Relaxed crystal structures

CuTiF6 (P-1), relaxed in r2SCAN+U:
{"group": "P-1", "cell": {"a": 5.006, "b": 5.098, "c": 5.302, "alpha": 62.53, "beta": 89.9, "gamma": 61.62}, "sites": [["Cu", "1a", 0, 0, 0], ["Ti", "1f", 0.5, 0, 0.5], ["F", "2i", 0.1439, 0.1121, 0.2507], ["F", "2i", 0.2498, 0.119, 0.7427], ["F", "2i", 0.3959, 0.4553, 0.2712]]}

Cs2Cu3TiF12 (R-3m), relaxed in r2SCAN+U:
{"group": "R-3m", "cell": {"a": 7.087, "c": 19.875}, "sites": [["Cs", "6c", 0, 0, 0.1106], ["Cu", "9e", 0.5, 0, 0], ["Ti", "3b", 0, 0, 0.5], ["F", "18h", 0.2029, 0.7971, 0.9803], ["F", "18h", 0.1261, 0.8739, 0.4467]]}

Cs2AgCu2BeF10 (Cm), relaxed in r2SCAN+U:
{"group": "Cm", "cell": {"a": 12.593, "b": 6.916, "c": 7.257, "beta": 126.42}, "sites": [["Cs", "2a", 0.128, 0, 0.385], ["Cs", "2a", 0.8853, 0, 0.5865], ["Cu", "4b", 0.2598, 0.2502, 0.9938], ["Ag", "2a", 0.5087, 0, 0.9857], ["Be", "2a", 0.511, 0, 0.4584], ["F", "2a", 0.1819, 0, 0.8708], ["F", "4b", 0.3604, 0.2114, 0.8745], ["F", "2a", 0.8364, 0, 0.0975], ["F", "4b", 0.6492, 0.2216, 0.0921], ["F", "2a", 0.6106, 0, 0.4], ["F", "4b", 0.4226, 0.1818, 0.3526], ["F", "2a", 0.5856, 0, 0.7215]]}

Cs2Cu3SbF11 (Cm), relaxed in r2SCAN+U:
{"group": "Cm", "cell": {"a": 12.218, "b": 7.249, "c": 7.266, "beta": 117.83}, "sites": [["Cs", "2a", 0.111, 0, 0.333], ["Cs", "2a", 0.8687, 0, 0.6391], ["Cu", "4b", 0.2759, 0.2479, 0.0222], ["Cu", "2a", 0.525, 0, 0.0272], ["Sb", "2a", 0.5156, 0, 0.5711], ["F", "2a", 0.218, 0, 0.992], ["F", "4b", 0.4035, 0.1891, 0.9462], ["F", "2a", 0.8343, 0, 0.056], ["F", "4b", 0.6464, 0.1868, 0.0886], ["F", "2a", 0.5711, 0, 0.3569], ["F", "4b", 0.3995, 0.2003, 0.3725], ["F", "4b", 0.6516, 0.202, 0.6768]]}

Cs2BiCu3F11 (Cm), relaxed in r2SCAN+U:
{"group": "Cm", "cell": {"a": 12.387, "b": 7.269, "c": 7.312, "beta": 117.5}, "sites": [["Cs", "2a", 0.111, 0, 0.333], ["Cs", "2a", 0.8732, 0, 0.6519], ["Cu", "4b", 0.2854, 0.2475, 0.0351], ["Cu", "2a", 0.5341, 0, 0.0474], ["Bi", "2a", 0.5269, 0, 0.5884], ["F", "2a", 0.234, 0, 0.0211], ["F", "4b", 0.4148, 0.1882, 0.9647], ["F", "2a", 0.8385, 0, 0.057], ["F", "4b", 0.6491, 0.1863, 0.0815], ["F", "2a", 0.5875, 0, 0.3672], ["F", "4b", 0.4057, 0.212, 0.3816], ["F", "4b", 0.6664, 0.2145, 0.6936]]}

Cs2Cu3SbF11 (Pm), relaxed in r2SCAN+U:
{"group": "Pm", "cell": {"a": 7.269, "b": 7.246, "c": 10.882, "beta": 98.34}, "sites": [["Cs", "1a", 0, 0, 0], ["Cs", "1b", -0.0235, 0.5, 0.2478], ["Cs", "1a", 0.464, 0, 0.7861], ["Cs", "1b", 0.5334, 0.5, 0.5013], ["Sb", "1a", 0.2086, 0, 0.4197], ["Sb", "1b", 0.665, 0.5, 0.8913], ["Cu", "2c", 0, 0.252, 0.6656], ["Cu", "1b", 0.2219, 0.5, 0.9258], ["Cu", "2c", 0.4884, 0.2475, 0.166], ["Cu", "1a", 0.753, 0, 0.4057], ["F", "1b", -0.0164, 0.5, 0.6083], ["F", "1a", 0.0122, 0, 0.7232], ["F", "2c", 0.1863, 0.3084, 0.8057], ["F", "2c", 0.2722, 0.3152, 0.0501], ["F", "2c", 0.2417, 0.1969, 0.5588], ["F", "2c", 0.2864, 0.2075, 0.3047], ["F", "1a", 0.4493, 0, 0.1075], ["F", "1a", 0.4793, 0, 0.469], ["F", "1b", 0.5267, 0.5, 0.2194], ["F", "2c", 0.6854, 0.2909, 0.0239], ["F", "2c", 0.7066, 0.1862, 0.2816], ["F", "2c", 0.7563, 0.3036, 0.7765], ["F", "2c", 0.824, 0.1913, 0.5226], ["F", "1b", 0.9314, 0.5, 0.9577]]}

Cs2BiCu3F11 (Pm), relaxed in r2SCAN+U:
{"group": "Pm", "cell": {"a": 7.044, "b": 7.301, "c": 11.051, "beta": 94.28}, "sites": [["Cs", "1a", 0, 0, 0], ["Cs", "1b", 0.0002, 0.5, 0.2736], ["Cs", "1a", 0.4984, 0, 0.801], ["Cs", "1b", 0.5806, 0.5, 0.4901], ["Bi", "1a", 0.2461, 0, 0.4608], ["Bi", "1b", 0.6675, 0.5, 0.8683], ["Cu", "2c", 0.0543, 0.26, 0.6806], ["Cu", "1b", 0.2325, 0.5, 0.9618], ["Cu", "2c", 0.4787, 0.2465, 0.1715], ["Cu", "1a", 0.7833, 0, 0.3833], ["F", "1b", 0.0101, 0.5, 0.6174], ["F", "1a", 0.0699, 0, 0.7216], ["F", "2c", 0.2503, 0.3166, 0.8441], ["F", "2c", 0.2416, 0.317, 0.0862], ["F", "2c", 0.2891, 0.2362, 0.6031], ["F", "2c", 0.3116, 0.2154, 0.3327], ["F", "1a", 0.4288, 0, 0.1164], ["F", "1a", 0.5481, 0, 0.4995], ["F", "1b", 0.5348, 0.5, 0.2153], ["F", "2c", 0.6294, 0.2855, -0.0039], ["F", "2c", 0.7108, 0.1844, 0.265], ["F", "2c", 0.8227, 0.2775, 0.7629], ["F", "2c", 0.9247, 0.183, 0.4737], ["F", "1b", 0.9278, 0.5, 0.9659]]}

Cs4AgCu4ZnHf2F24 (C2/m), relaxed in r2SCAN+U:
{"group": "C2/m", "cell": {"a": 14.242, "b": 7.221, "c": 12.669, "beta": 107.05}, "sites": [["Cs", "4i", 0.655, 0, 0.0555], ["Cs", "4i", 0.1524, 0, 0.5689], ["Hf", "4i", 0.2635, 0, 0.2468], ["Zn", "2d", 0, 0.5, 0.5], ["Ag", "2a", 0, 0, 0], ["Cu", "8j", 0.015, 0.2518, 0.2596], ["F", "4i", 0.9858, 0, 0.2834], ["F", "8j", 0.9953, 0.2195, 0.1054], ["F", "4i", 0.5471, 0, 0.2358], ["F", "8j", 0.0314, 0.2942, 0.4113], ["F", "4i", 0.1861, 0, 0.0876], ["F", "8j", 0.1824, 0.1966, 0.2888], ["F", "4i", 0.3526, 0, 0.404], ["F", "8j", 0.3454, 0.2015, 0.211]]}

Cs4Cu5ZnHf2F24 (C2/m), relaxed in r2SCAN+U:
{"group": "C2/m", "cell": {"a": 14.172, "b": 7.195, "c": 12.466, "beta": 107.91}, "sites": [["Cs", "4i", 0.6541, 0, 0.0492], ["Cs", "4i", 0.1545, 0, 0.5587], ["Hf", "4i", 0.2554, 0, 0.2455], ["Zn", "2d", 0, 0.5, 0.5], ["Cu", "2a", 0, 0, 0], ["Cu", "8j", 0.0063, 0.2492, 0.2519], ["F", "4i", 0.9818, 0, 0.2865], ["F", "8j", 0.9861, 0.1965, 0.0967], ["F", "4i", 0.5283, 0, 0.2155], ["F", "8j", 0.0279, 0.299, 0.4064], ["F", "4i", 0.1692, 0, 0.0853], ["F", "8j", 0.1772, 0.1989, 0.2916], ["F", "4i", 0.3486, 0, 0.405], ["F", "8j", 0.3351, 0.2005, 0.2033]]}

Cs4Cu5In2HfF24 (P-1), relaxed in r2SCAN+U:
{"group": "P-1", "cell": {"a": 7.135, "b": 7.901, "c": 10.635, "alpha": 95.63, "beta": 90.42, "gamma": 90.29}, "sites": [["Cs", "2i", 0.0067, 0.7474, 0.3817], ["Cs", "2i", 0.4987, 0.2143, 0.8915], ["Cu", "1a", 0, 0, 0], ["Cu", "2i", 0.2178, 0.766, 0.7396], ["Cu", "2i", 0.2773, 0.239, 0.2401], ["In", "1f", 0.5, 0, 0.5], ["In", "1h", 0.5, 0.5, 0.5], ["Hf", "1c", 0, 0.5, 0], ["F", "2i", 0.0374, 0.2422, 0.314], ["F", "2i", 0.0525, 0.7394, 0.0726], ["F", "2i", 0.1506, 0.5319, 0.8461], ["F", "2i", 0.1663, 0.9532, 0.862], ["F", "2i", 0.2183, 0.0762, 0.0968], ["F", "2i", 0.236, 0.4321, 0.084], ["F", "2i", 0.2606, 0.9468, 0.5943], ["F", "2i", 0.2679, 0.5888, 0.601], ["F", "2i", 0.323, 0.4504, 0.3474], ["F", "2i", 0.3387, 0.01, 0.3407], ["F", "2i", 0.4453, 0.2609, 0.5611], ["F", "2i", 0.4659, 0.7646, 0.8087]]}

Fr2BiCu3F11 (Cm), relaxed in r2SCAN+U:
{"group": "Cm", "cell": {"a": 12.481, "b": 7.301, "c": 7.477, "beta": 118.95}, "sites": [["Fr", "2a", 0.111, 0, 0.333], ["Fr", "2a", 0.889, 0, 0.6727], ["Cu", "4b", 0.2761, 0.2474, 0.0285], ["Cu", "2a", 0.5253, 0, 0.041], ["Bi", "2a", 0.5243, 0, 0.5765], ["F", "2a", 0.2226, 0, 0.0073], ["F", "4b", 0.408, 0.1885, 0.9727], ["F", "2a", 0.8286, 0, 0.0533], ["F", "4b", 0.6345, 0.1865, 0.0537], ["F", "2a", 0.5846, 0, 0.3611], ["F", "4b", 0.3978, 0.2094, 0.3705], ["F", "4b", 0.6631, 0.2154, 0.6859]]}

Cs4BiCu6SbF22 (Cm), relaxed in r2SCAN+U:
{"group": "Cm", "cell": {"a": 12.282, "b": 7.256, "c": 14.58, "beta": 117.46}, "sites": [["Cs", "2a", 0.0756, 0, 0.149], ["Cs", "2a", 0.8327, 0, 0.3015], ["Cs", "2a", 0.0849, 0, 0.652], ["Cs", "2a", 0.8469, 0, 0.8103], ["Bi", "2a", 0.4886, 0, 0.2751], ["Sb", "2a", 0.4914, 0, 0.7718], ["Cu", "4b", 0.2472, 0.2477, -0.0018], ["Cu", "2a", 0.4957, 0, -0.0005], ["Cu", "4b", 0.255, 0.2474, 0.4983], ["Cu", "2a", 0.5059, 0, 0.5073], ["F", "2a", 0.1904, 0, 0.9834], ["F", "4b", 0.3753, 0.1891, 0.9611], ["F", "2a", 0.8017, 0, 0.0117], ["F", "4b", 0.6141, 0.1886, 0.0268], ["F", "2a", 0.548, 0, 0.1636], ["F", "4b", 0.3658, 0.2098, 0.1714], ["F", "4b", 0.6302, 0.2148, 0.3294], ["F", "2a", 0.2022, 0, 0.4906], ["F", "4b", 0.3843, 0.1875, 0.4611], ["F", "2a", 0.8082, 0, 0.5101], ["F", "4b", 0.6245, 0.1862, 0.5316], ["F", "2a", 0.5514, 0, 0.6674], ["F", "4b", 0.38, 0.2032, 0.672], ["F", "4b", 0.6257, 0.2009, 0.8255]]}

Cs4BiCu6SbF22 (Cm), relaxed in HSE06:
{"group": "Cm", "cell": {"a": 12.382, "b": 7.276, "c": 14.98, "beta": 116.98}, "sites": [["Cs", "2a", 0.0756, 0, 0.149], ["Cs", "2a", 0.8402, 0, 0.3089], ["Cs", "2a", 0.0834, 0, 0.6516], ["Cs", "2a", 0.852, 0, 0.8161], ["Bi", "2a", 0.4931, 0, 0.2722], ["Sb", "2a", 0.4957, 0, 0.771], ["Cu", "4b", 0.2492, 0.2483, 0.9994], ["Cu", "2a", 0.4985, 0, 1.0018], ["Cu", "4b", 0.2546, 0.2478, 0.4994], ["Cu", "2a", 0.5063, 0, 0.5094], ["F", "2a", 0.1967, 0, 0.9886], ["F", "4b", 0.3797, 0.1887, 0.968], ["F", "2a", 0.8017, 0, 0.0112], ["F", "4b", 0.6139, 0.1887, 0.0229], ["F", "2a", 0.5528, 0, 0.1646], ["F", "4b", 0.3716, 0.2124, 0.1754], ["F", "4b", 0.6339, 0.2122, 0.3289], ["F", "2a", 0.2047, 0, 0.4939], ["F", "4b", 0.3864, 0.1874, 0.4686], ["F", "2a", 0.8067, 0, 0.5108], ["F", "4b", 0.6216, 0.1865, 0.5269], ["F", "2a", 0.5533, 0, 0.6683], ["F", "4b", 0.3842, 0.2032, 0.6768], ["F", "4b", 0.6295, 0.1993, 0.8241]]}

Cs4BiCu6SbF22 (P1), relaxed in r2SCAN+U:
{"group": "P1", "cell": {"a": 7.265, "b": 12.735, "c": 13.09, "alpha": 68.45, "beta": 89.17, "gamma": 89.72}, "sites": [["Cs", "1a", 0, 0, 0], ["Cs", "1a", 0.0041, 0.495, 0.4832], ["Cs", "1a", 0.4741, 0.1365, 0.1284], ["Cs", "1a", 0.4976, 0.0138, 0.4634], ["Cs", "1a", 0.5091, 0.6303, 0.6211], ["Cs", "1a", 0.5145, 0.5115, 0.9828], ["Cs", "1a", 0.9988, 0.1083, 0.6726], ["Cs", "1a", 0.9997, 0.6066, 0.1473], ["Bi", "1a", 0.5026, 0.8092, 0.0261], ["Bi", "1a", 0.9936, 0.3421, 0.026], ["Cu", "1a", 0.0447, 0.5472, 0.7825], ["Cu", "1a", 0.2466, 0.3055, 0.3106], ["Cu", "1a", 0.2477, 0.8037, 0.3095], ["Cu", "1a", 0.2526, 0.7929, 0.806], ["Cu", "1a", 0.2593, 0.3246, 0.7933], ["Cu", "1a", 0.4993, 0.5569, 0.3223], ["Cu", "1a", 0.5018, 0.0683, 0.8506], ["Cu", "1a", 0.745, 0.807, 0.3064], ["Cu", "1a", 0.7507, 0.3064, 0.3097], ["Cu", "1a", 0.7514, 0.3228, 0.8024], ["Cu", "1a", 0.7625, 0.819, 0.802], ["Cu", "1a", 0.9965, 0.0628, 0.2878], ["Sb", "1a", 0.5079, 0.2976, 0.56], ["Sb", "1a", 0.9951, 0.8569, 0.545], ["F", "1a", 0.0101, 0.8469, 0.8268], ["F", "1a", 0.035, 0.158, 0.1168], ["F", "1a", 0.1622, 0.754, 0.5038], ["F", "1a", 0.1717, 0.4955, 0.6836], ["F", "1a", 0.1861, 0.1491, 0.3225], ["F", "1a", 0.1871, 0.9568, 0.2923], ["F", "1a", 0.1995, 0.3769, 0.1357], ["F", "1a", 0.2204, 0.8681, 0.6505], ["F", "1a", 0.2464, 0.2883, 0.6656], ["F", "1a", 0.2489, 0.6291, 0.7974], ["F", "1a", 0.2728, 0.3681, 0.9157], ["F", "1a", 0.2807, 0.7215, 0.9608], ["F", "1a", 0.293, 0.8431, 0.1329], ["F", "1a", 0.3082, 0.4531, 0.3221], ["F", "1a", 0.3093, 0.6463, 0.3518], ["F", "1a", 0.3163, 0.2234, 0.4928], ["F", "1a", 0.3234, 0.9566, 0.861], ["F", "1a", 0.3271, 0.152, 0.8959], ["F", "1a", 0.4951, 0.8443, 0.3311], ["F", "1a", 0.4999, 0.2801, 0.2787], ["F", "1a", 0.5025, 0.6416, 0.1452], ["F", "1a", 0.5146, 0.3733, 0.7469], ["F", "1a", 0.5127, 0.145, 0.6714], ["F", "1a", 0.5206, 0.7805, 0.777], ["F", "1a", 0.6811, 0.2237, 0.4842], ["F", "1a", 0.6813, 0.6468, 0.359], ["F", "1a", 0.6906, 0.4538, 0.327], ["F", "1a", 0.6885, 0.9577, 0.8596], ["F", "1a", 0.6962, 0.1617, 0.8615], ["F", "1a", 0.7112, 0.3095, 0.9764], ["F", "1a", 0.7138, 0.8354, 0.1321], ["F", "1a", 0.7314, 0.7257, 0.9553], ["F", "1a", 0.7635, 0.3075, 0.6334], ["F", "1a", 0.7832, 0.797, 0.4853], ["F", "1a", 0.7918, 0.9109, 0.6461], ["F", "1a", 0.8025, 0.1512, 0.311], ["F", "1a", 0.8098, 0.9662, 0.2657], ["F", "1a", 0.8165, 0.3856, 0.1416], ["F", "1a", 0.8216, 0.4824, 0.7558], ["F", "1a", 0.939, 0.7227, 0.6745], ["F", "1a", 0.9495, 0.5353, 0.9247], ["F", "1a", 0.9975, 0.3309, 0.3462], ["F", "1a", 0.9967, 0.7632, 0.2953], ["F", "1a", -0.0015, 0.2786, 0.8462]]}

Cs4BiCu6SbF22 (Pm), relaxed in r2SCAN+U:
{"group": "Pm", "cell": {"a": 7.128, "b": 7.265, "c": 11.002, "beta": 92.34}, "sites": [["Cs", "1a", 0, 0, 0], ["Cs", "1b", 0.0007, 0.5, 0.2733], ["Cs", "1a", 0.4985, 0, 0.7921], ["Cs", "1b", 0.5731, 0.5, 0.4845], ["Bi", "1a", 0.2328, 0, 0.4608], ["Sb", "1b", 0.6937, 0.5, 0.8616], ["Cu", "2c", 0.0574, 0.2653, 0.6831], ["Cu", "1b", 0.2398, 0.5, 0.9558], ["Cu", "2c", 0.4722, 0.2459, 0.166], ["Cu", "1a", 0.7746, 0, 0.3728], ["F", "1b", -0.0296, 0.5, 0.6264], ["F", "1a", 0.0923, 0, 0.7033], ["F", "2c", 0.2436, 0.3123, 0.839], ["F", "2c", 0.2427, 0.316, 0.0804], ["F", "2c", 0.2741, 0.2632, 0.5884], ["F", "2c", 0.2939, 0.2026, 0.3223], ["F", "1a", 0.4417, 0, 0.1016], ["F", "1a", 0.5349, 0, 0.4926], ["F", "1b", 0.5177, 0.5, 0.214], ["F", "2c", 0.6219, 0.3089, 0.9827], ["F", "2c", 0.6999, 0.1864, 0.2561], ["F", "2c", 0.8441, 0.2543, 0.7838], ["F", "2c", 0.9176, 0.1821, 0.4591], ["F", "1b", 0.9259, 0.5, 0.96]]}

Cs4BiCu6SbF22 (Pm), relaxed in r2SCAN+U:
{"group": "Pm", "cell": {"a": 7.269, "b": 7.247, "c": 10.876, "beta": 97.43}, "sites": [["Cs", "1a", 0, 0, 0], ["Cs", "1b", 0.0005, 0.5, 0.2587], ["Cs", "1a", 0.4765, 0, 0.8158], ["Cs", "1b", 0.5706, 0.5, 0.5056], ["Bi", "1a", 0.2526, 0, 0.4473], ["Sb", "1b", 0.6697, 0.5, 0.8856], ["Cu", "2c", 0.0282, 0.253, 0.671], ["Cu", "1b", 0.2211, 0.5, 0.9427], ["Cu", "2c", 0.4965, 0.2486, 0.1729], ["Cu", "1a", 0.7831, 0, 0.401], ["F", "1b", 0.0095, 0.5, 0.6158], ["F", "1a", 0.0292, 0, 0.723], ["F", "2c", 0.1865, 0.3066, 0.825], ["F", "2c", 0.2693, 0.3163, 0.0673], ["F", "2c", 0.2959, 0.208, 0.5937], ["F", "2c", 0.3218, 0.2275, 0.3245], ["F", "1a", 0.4472, 0, 0.1206], ["F", "1a", 0.5416, 0, 0.49], ["F", "1b", 0.5502, 0.5, 0.2187], ["F", "2c", 0.6698, 0.2845, 0.0144], ["F", "2c", 0.7249, 0.185, 0.2786], ["F", "2c", 0.7763, 0.3039, 0.775], ["F", "2c", 0.9048, 0.1887, 0.5052], ["F", "1b", 0.9266, 0.5, 0.9675]]}

Fr2BiCu3F11 (Pm), relaxed in r2SCAN+U:
{"group": "Pm", "cell": {"a": 7.161, "b": 7.347, "c": 11.089, "beta": 94.11}, "sites": [["Fr", "1a", 0, 0, 0], ["Fr", "1b", -0.0047, 0.5, 0.266], ["Fr", "1a", 0.498, 0, 0.7953], ["Fr", "1b", 0.5758, 0.5, 0.4897], ["Bi", "1a", 0.2379, 0, 0.452], ["Bi", "1b", 0.6769, 0.5, 0.8681], ["Cu", "2c", 0.0514, 0.2592, 0.6752], ["Cu", "1b", 0.2371, 0.5, 0.9536], ["Cu", "2c", 0.4789, 0.2465, 0.1677], ["Cu", "1a", 0.7764, 0, 0.3822], ["F", "1b", 0.0143, 0.5, 0.6136], ["F", "1a", 0.0622, 0, 0.7164], ["F", "2c", 0.2479, 0.3176, 0.8361], ["F", "2c", 0.2514, 0.3178, 0.0775], ["F", "2c", 0.2789, 0.2309, 0.5947], ["F", "2c", 0.3045, 0.2127, 0.3238], ["F", "1a", 0.4342, 0, 0.1121], ["F", "1a", 0.5348, 0, 0.4916], ["F", "1b", 0.5312, 0.5, 0.2113], ["F", "2c", 0.6379, 0.2884, -0.0038], ["F", "2c", 0.7014, 0.1843, 0.2655], ["F", "2c", 0.826, 0.2813, 0.7594], ["F", "2c", 0.9179, 0.1809, 0.4709], ["F", "1b", 0.9348, 0.5, 0.9623]]}

Fr2BiCu3F11 (Cm), relaxed in r2SCAN+U:
{"group": "Cm", "cell": {"a": 13.996, "b": 7.287, "c": 7.279, "beta": 126.45}, "sites": [["Fr", "2a", 0.866, 0, 0.333], ["Fr", "2a", 0.633, 0, 0.6633], ["Cu", "4b", 0.0403, 0.2368, 0.0576], ["Cu", "2a", 0.2632, 0, 0.0128], ["Bi", "2a", 0.3088, 0, 0.616], ["F", "2a", 0.9762, 0, 1.0358], ["F", "4b", 0.1732, 0.1943, 1.0079], ["F", "2a", 0.5718, 0, 0.0879], ["F", "4b", 0.3394, 0.1775, 0.9465], ["F", "2a", 0.3579, 0, 0.3849], ["F", "4b", 0.1533, 0.2079, 0.3834], ["F", "4b", 0.4366, 0.2338, 0.7281]]}
